Relaxed crystal structures

Mn5CuGa4 (P4/mmm), relaxed in r2SCAN:
{"group": "P4/mmm", "cell": {"a": 2.793, "c": 18.018}, "sites": [["Mn", "1a", 0, 0, 0], ["Mn", "2g", 0, 0, 0.2008], ["Mn", "2g", 0, 0, 0.4055], ["Cu", "1d", 0.5, 0.5, 0.5], ["Ga", "2h", 0.5, 0.5, 0.1004], ["Ga", "2h", 0.5, 0.5, 0.3019]]}

MnZnGa (P63/mmc), relaxed in r2SCAN:
{"group": "P6_3/mmc", "cell": {"a": 4.254, "c": 5.572}, "sites": [["Mn", "2a", 0, 0, 0], ["Zn", "2c", "1/3", "2/3", 0.25], ["Ga", "2d", "1/3", "2/3", 0.75]]}
